Relaxed structures: F-43m AlSb(100) on I-4 ZnAl2Te4(100)

4 cells of AlSb(100) on 1 of ZnAl2Te4(100), with [010] along [010]; the film is strained by −2.6% and −4.0% in the plane and +3.4% along its normal. The learned potential PET-MAD placed the film on the substrate, for up to three pairs of terminations. DFT then relaxed up to 6 Å on each side of the interface, with the rest of the substrate held and the rest of the film rigid, and the same atoms of each slab alone.

The strained slab of F-43m AlSb(100) alone (32 Al and 32 Sb atoms), relaxed in r2SCAN+rVV10:
64
Lattice="6.006 0 0 0 11.8358 0 0 0 40.32" pbc="T T F"
Sb 4.17 8.036 7.185
Sb 2.147 10.131 7.209
Al 0.149 9.072 8.78
Al 3.227 0.033 8.968
Al 5.094 1.958 9.239
Al 3.395 6.511 9.163
Sb 4.514 4.389 10.333
Sb 1.468 1.486 10.385
Sb 1.366 7.42 10.502
Sb 4.638 10.352 10.589
Al 2.953 2.992 12.021
Al 2.996 8.872 12.05
Al 0.071 0.039 12.115
Al 5.966 5.838 12.064
Sb 4.503 1.476 13.652
Sb 1.5 4.435 13.652
Sb 4.503 7.394 13.652
Sb 1.5 10.353 13.652
Al 6.004 2.956 15.246
Al 3.001 5.915 15.246
Al 6.004 8.874 15.246
Al 3.001 11.833 15.246
Sb 1.5 1.476 16.84
Sb 4.503 4.435 16.84
Sb 1.5 7.394 16.84
Sb 4.503 10.353 16.84
Al 3.001 2.956 18.435
Al 6.004 5.915 18.435
Al 3.001 8.874 18.435
Al 6.004 11.833 18.435
Sb 4.503 1.476 20.029
Sb 1.5 4.435 20.029
Sb 4.503 7.394 20.029
Sb 1.5 10.353 20.029
Al 6.004 2.956 21.623
Al 3.001 5.915 21.623
Al 6.004 8.874 21.623
Al 3.001 11.833 21.623
Sb 1.5 1.476 23.218
Sb 4.503 4.435 23.218
Sb 1.5 7.394 23.218
Sb 4.503 10.353 23.218
Al 3.001 2.956 24.812
Al 6.004 5.915 24.812
Al 3.001 8.874 24.812
Al 6.004 11.833 24.812
Sb 4.503 1.476 26.406
Sb 1.5 4.435 26.406
Sb 4.503 7.394 26.406
Sb 1.5 10.353 26.406
Al 0.016 2.968 27.993
Al 2.975 5.907 27.999
Al 0.016 8.886 27.993
Al 2.975 11.825 27.999
Sb 1.503 1.491 29.622
Sb 4.513 4.444 29.59
Sb 1.503 7.409 29.622
Sb 4.513 10.362 29.59
Al 5.592 0.416 31.088
Al 3.423 2.566 31.09
Al 5.592 6.334 31.088
Al 3.423 8.484 31.09
Sb 4.45 1.431 33.123
Sb 4.45 7.349 33.123

The interface (44 Al, 32 Sb, 24 Te and 6 Zn atoms), relaxed in r2SCAN+rVV10:
106
Lattice="6.006 0 0 0 11.8358 0 0 0 57.6" pbc="T T F"
Te 4.556 7.337 7.207
Te 1.445 10.41 7.29
Al 5.968 8.815 8.712
Zn 3.402 6.426 9.235
Al 2.594 11.357 9.304
Te 1.428 1.603 10.312
Te 4.589 4.353 10.343
Te 1.482 7.556 10.543
Te 4.514 10.209 10.534
Al 3.015 2.972 11.944
Al 0.005 5.905 11.938
Zn 6.002 0.029 11.952
Te 4.437 7.488 13.352
Te 1.59 10.266 13.372
Te 4.572 1.57 13.529
Te 1.413 4.348 13.508
Al 3.003 0 14.942
Zn 3.003 5.918 14.942
Al 0 8.877 14.942
Te 1.434 1.57 16.355
Te 4.593 4.348 16.375
Te 1.569 7.488 16.532
Te 4.416 10.266 16.511
Zn 0 0 17.945
Al 3.003 2.959 17.945
Al 0 5.918 17.945
Te 4.437 7.488 19.358
Te 1.59 10.266 19.378
Te 4.572 1.57 19.535
Te 1.413 4.348 19.514
Al 3.05 11.776 20.911
Zn 2.946 5.961 21.004
Al 0.018 8.86 20.955
Te 1.571 1.598 22.25
Te 4.659 4.372 22.211
Te 1.483 7.522 22.645
Te 4.395 10.21 22.573
Zn 5.749 0.347 23.524
Al 3.099 3.044 23.849
Al 5.747 5.993 24.026
Te 4.886 1.864 25.376
Te 1.655 4.596 25.36
Al 3.815 6.17 25.835
Al 3.798 0.354 27.319
Sb 5.435 10.249 27.802
Sb 1.794 1.807 27.976
Sb 4.682 4.985 28.108
Sb 2.696 7.167 28.092
Al 0.673 6.067 29.525
Al 0.627 0.069 29.576
Al 3.51 3.032 29.593
Al 3.848 9.086 29.576
Sb 2.187 10.452 31.148
Sb 5.147 1.616 31.152
Sb 2.107 4.582 31.189
Sb 5.227 7.532 31.194
Al 3.664 0.132 32.761
Al 0.661 3.091 32.761
Al 3.664 6.05 32.761
Al 0.661 9.008 32.761
Sb 2.163 1.611 34.355
Sb 5.166 4.57 34.355
Sb 2.163 7.529 34.355
Sb 5.166 10.488 34.355
Al 0.661 0.132 35.949
Al 3.664 3.091 35.949
Al 0.661 6.05 35.949
Al 3.664 9.008 35.949
Sb 5.166 1.611 37.544
Sb 2.163 4.57 37.544
Sb 5.166 7.529 37.544
Sb 2.163 10.488 37.544
Al 3.664 0.132 39.138
Al 0.661 3.091 39.138
Al 3.664 6.05 39.138
Al 0.661 9.008 39.138
Sb 2.163 1.611 40.732
Sb 5.166 4.57 40.732
Sb 2.163 7.529 40.732
Sb 5.166 10.488 40.732
Al 0.661 0.132 42.327
Al 3.664 3.091 42.327
Al 0.661 6.05 42.327
Al 3.664 9.008 42.327
Sb 5.166 1.611 43.921
Sb 2.163 4.57 43.921
Sb 5.166 7.529 43.921
Sb 2.163 10.488 43.921
Al 3.664 0.132 45.515
Al 0.661 3.091 45.515
Al 3.664 6.05 45.515
Al 0.661 9.008 45.515
Sb 2.138 1.643 47.11
Sb 5.199 4.545 47.117
Sb 2.138 7.561 47.11
Sb 5.199 10.463 47.117
Al 0.662 0.148 48.768
Al 3.658 3.096 48.765
Al 0.662 6.066 48.768
Al 3.658 9.014 48.765
Al 0.649 3.116 49.519
Al 0.649 9.034 49.519
Sb 4.949 1.406 50.401
Sb 2.379 4.798 50.399
Sb 4.949 7.324 50.401
Sb 2.379 10.716 50.399

The strained slab of F-43m AlSb(100) alone (32 Al and 32 Sb atoms), relaxed in r2SCAN+rVV10:
64
Lattice="6.006 0 0 0 11.8358 0 0 0 35.84" pbc="T T F"
Sb 1.912 1.867 6.645
Sb 5.403 4.334 6.644
Sb 1.913 7.784 6.645
Sb 5.404 10.25 6.644
Al 3.656 0.14 7.14
Al 3.657 6.058 7.149
Al 0.656 0.139 8.319
Al 3.661 3.097 8.322
Al 0.656 6.057 8.319
Al 3.66 9.015 8.322
Sb 5.152 1.605 9.954
Sb 2.171 4.591 9.952
Sb 5.152 7.523 9.954
Sb 2.171 10.509 9.953
Al 3.662 0.139 11.54
Al 0.659 3.098 11.54
Al 3.662 6.057 11.54
Al 0.659 9.016 11.54
Sb 2.16 1.619 13.135
Sb 5.163 4.577 13.135
Sb 2.16 7.536 13.135
Sb 5.163 10.495 13.135
Al 0.659 0.139 14.729
Al 3.662 3.098 14.729
Al 0.659 6.057 14.729
Al 3.662 9.016 14.729
Sb 5.163 1.619 16.323
Sb 2.16 4.577 16.323
Sb 5.163 7.536 16.323
Sb 2.16 10.495 16.323
Al 3.662 0.139 17.917
Al 0.659 3.098 17.917
Al 3.662 6.057 17.917
Al 0.659 9.016 17.917
Sb 2.16 1.619 19.512
Sb 5.163 4.577 19.512
Sb 2.16 7.536 19.512
Sb 5.163 10.495 19.512
Al 0.659 0.139 21.106
Al 3.662 3.098 21.106
Al 0.659 6.057 21.106
Al 3.662 9.016 21.106
Sb 5.163 1.619 22.7
Sb 2.16 4.577 22.7
Sb 5.163 7.536 22.7
Sb 2.16 10.495 22.7
Al 3.662 0.139 24.295
Al 0.659 3.098 24.295
Al 3.662 6.057 24.295
Al 0.659 9.016 24.295
Sb 2.136 1.65 25.89
Sb 5.196 4.553 25.896
Sb 2.136 7.568 25.89
Sb 5.196 10.471 25.896
Al 0.659 0.155 27.548
Al 3.655 3.103 27.545
Al 0.659 6.073 27.548
Al 3.655 9.021 27.545
Al 0.647 3.123 28.298
Al 0.647 9.041 28.298
Sb 4.946 1.413 29.181
Sb 2.376 4.806 29.179
Sb 4.946 7.331 29.181
Sb 2.376 10.724 29.179
